Relaxed point defects in InN (P63mc)

Each is one defect in a periodic cell, named by the atoms that it adds and removes. Nearby atoms may have rearranged, and its site needn't be the most stable one. Unless it was free, the lattice is the bulk crystal's, which may come from another functional.

One interstitial Zn atom (In36N36Zn), relaxed in r2SCAN with the lattice free:
73
Lattice="5.339 9.2475 0 5.339 -9.2475 0 0 0 -11.5489" pbc="T T T"
N 5.341 -7.189 -9.405
N 3.56 -4.112 -9.38
N 7.122 -4.112 -9.38
N 1.785 -1.031 -9.405
N 5.341 -1.027 -9.38
N 8.896 -1.031 -9.405
N 3.599 2.076 -9.419
N 7.082 2.076 -9.419
N 5.341 5.092 -9.419
In 1.844 1.063 -8.813
In 8.837 1.063 -8.813
In 5.341 7.118 -8.813
In 5.341 -5.137 -8.696
In 3.562 -2.057 -8.696
In 7.119 -2.057 -8.696
In 5.341 1.018 -8.689
In 3.553 4.113 -8.689
In 7.128 4.113 -8.689
Zn 0.002 -0.001 -7.125
N 5.341 -5.097 -6.515
N 3.597 -2.077 -6.515
N 7.084 -2.077 -6.515
N 1.69 0.974 -6.514
N 5.341 1.024 -6.509
N 8.991 0.974 -6.514
N 3.559 4.11 -6.509
N 7.123 4.11 -6.509
N 5.341 7.297 -6.514
In 3.56 -4.112 -5.787
In 7.121 -4.112 -5.787
In 5.341 -1.027 -5.787
In 3.555 2.051 -5.814
In 7.126 2.051 -5.814
In 5.341 5.143 -5.814
In 5.341 -7.024 -5.646
In 1.928 -1.114 -5.646
In 8.753 -1.114 -5.646
N 3.565 -4.109 -3.614
N 7.116 -4.109 -3.614
N 5.341 -1.033 -3.614
N 3.552 2.049 -3.641
N 7.129 2.049 -3.641
N 5.341 5.146 -3.641
N 5.341 -7.176 -3.526
N 1.797 -1.038 -3.526
N 8.884 -1.038 -3.526
In 5.341 -5.104 -2.86
In 3.591 -2.073 -2.86
In 7.09 -2.073 -2.86
In 1.796 1.035 -2.877
In 5.341 1.025 -2.931
In 8.885 1.035 -2.877
In 3.56 4.109 -2.931
In 7.121 4.109 -2.931
In 5.341 7.175 -2.877
N 5.341 1.02 -0.752
N 3.556 4.112 -0.752
N 7.125 4.112 -0.752
N 5.341 -5.124 -0.7
N 3.574 -2.063 -0.7
N 7.108 -2.063 -0.7
N 1.788 1.03 -0.707
N 8.893 1.03 -0.707
N 5.341 7.183 -0.707
In 3.58 2.065 -0.058
In 7.102 2.065 -0.058
In 5.341 5.115 -0.058
In 5.341 -7.184 -0.045
In 3.554 -4.115 -0.009
In 7.127 -4.115 -0.009
In 1.789 -1.033 -0.045
In 5.341 -1.021 -0.009
In 8.892 -1.033 -0.045
